Relaxed crystal structures

SrMg2As2 (P-3m1), relaxed in HSEsol:
{"group": "P-3m1", "cell": {"a": 4.39, "c": 7.33}, "sites": [["Sr", "1a", 0, 0, 0], ["Mg", "2d", "1/3", "2/3", 0.3706], ["As", "2d", "1/3", "2/3", 0.7392]]}

SrAgAs (P63/mmc), relaxed in HSEsol:
{"group": "P6_3/mmc", "cell": {"a": 4.496, "c": 8.263}, "sites": [["Sr", "2a", 0, 0, 0], ["Ag", "2d", "1/3", "2/3", 0.75], ["As", "2c", "1/3", "2/3", 0.25]]}

NaSrAs (P63/mmc), relaxed in HSEsol:
{"group": "P6_3/mmc", "cell": {"a": 4.819, "c": 7.781}, "sites": [["Sr", "2a", 0, 0, 0], ["Na", "2d", "1/3", "2/3", 0.75], ["As", "2c", "1/3", "2/3", 0.25]]}

SrCu2As2 (I4/mmm), relaxed in HSEsol:
{"group": "I4/mmm", "cell": {"a": 4.224, "c": 10.274}, "sites": [["Sr", "2a", 0, 0, 0], ["Cu", "4d", 0, 0.5, 0.25], ["As", "4e", 0, 0, 0.3746]]}

Li2SrAs2 (I4/mmm), relaxed in HSEsol:
{"group": "I4/mmm", "cell": {"a": 4.305, "c": 10.729}, "sites": [["Sr", "2a", 0, 0, 0], ["Li", "4d", 0, 0.5, 0.25], ["As", "4e", 0, 0, 0.3842]]}

Na2SrAs2 (I4/mmm), relaxed in HSEsol:
{"group": "I4/mmm", "cell": {"a": 4.47, "c": 12.414}, "sites": [["Sr", "2a", 0, 0, 0], ["Na", "4d", 0, 0.5, 0.25], ["As", "4e", 0, 0, 0.4005]]}

SrAgAs (P-6m2), relaxed in HSEsol:
{"group": "P-6m2", "cell": {"a": 4.448, "c": 4.305}, "sites": [["Sr", "1a", 0, 0, 0], ["Ag", "1d", "1/3", "2/3", 0.5], ["As", "1f", "2/3", "1/3", 0.5]]}

LiSrAs (P-6m2), relaxed in HSEsol:
{"group": "P-6m2", "cell": {"a": 4.352, "c": 4.287}, "sites": [["Sr", "1a", 0, 0, 0], ["Li", "1d", "1/3", "2/3", 0.5], ["As", "1f", "2/3", "1/3", 0.5]]}

SrAuAs (P63/mmc), relaxed in HSEsol:
{"group": "P6_3/mmc", "cell": {"a": 4.444, "c": 8.423}, "sites": [["Sr", "2a", 0, 0, 0], ["Au", "2d", "1/3", "2/3", 0.75], ["As", "2c", "1/3", "2/3", 0.25]]}

SrCu2As4 (I4/mmm), relaxed in HSEsol:
{"group": "I4/mmm", "cell": {"a": 7.304, "c": 5.661}, "sites": [["Sr", "2a", 0, 0, 0], ["Cu", "4d", 0, 0.5, 0.25], ["As", "8j", 0.2624, 0.5, 0]]}

SrMg2As2 (I4/mmm), relaxed in HSEsol:
{"group": "I4/mmm", "cell": {"a": 4.22, "c": 13.347}, "sites": [["Sr", "2a", 0, 0, 0], ["Mg", "4d", 0, 0.5, 0.25], ["As", "4e", 0, 0, 0.3697]]}

SrZn2As2 (I4/mmm), relaxed in HSEsol:
{"group": "I4/mmm", "cell": {"a": 4.006, "c": 13.248}, "sites": [["Sr", "2a", 0, 0, 0], ["Zn", "4d", 0, 0.5, 0.25], ["As", "4e", 0, 0, 0.3681]]}
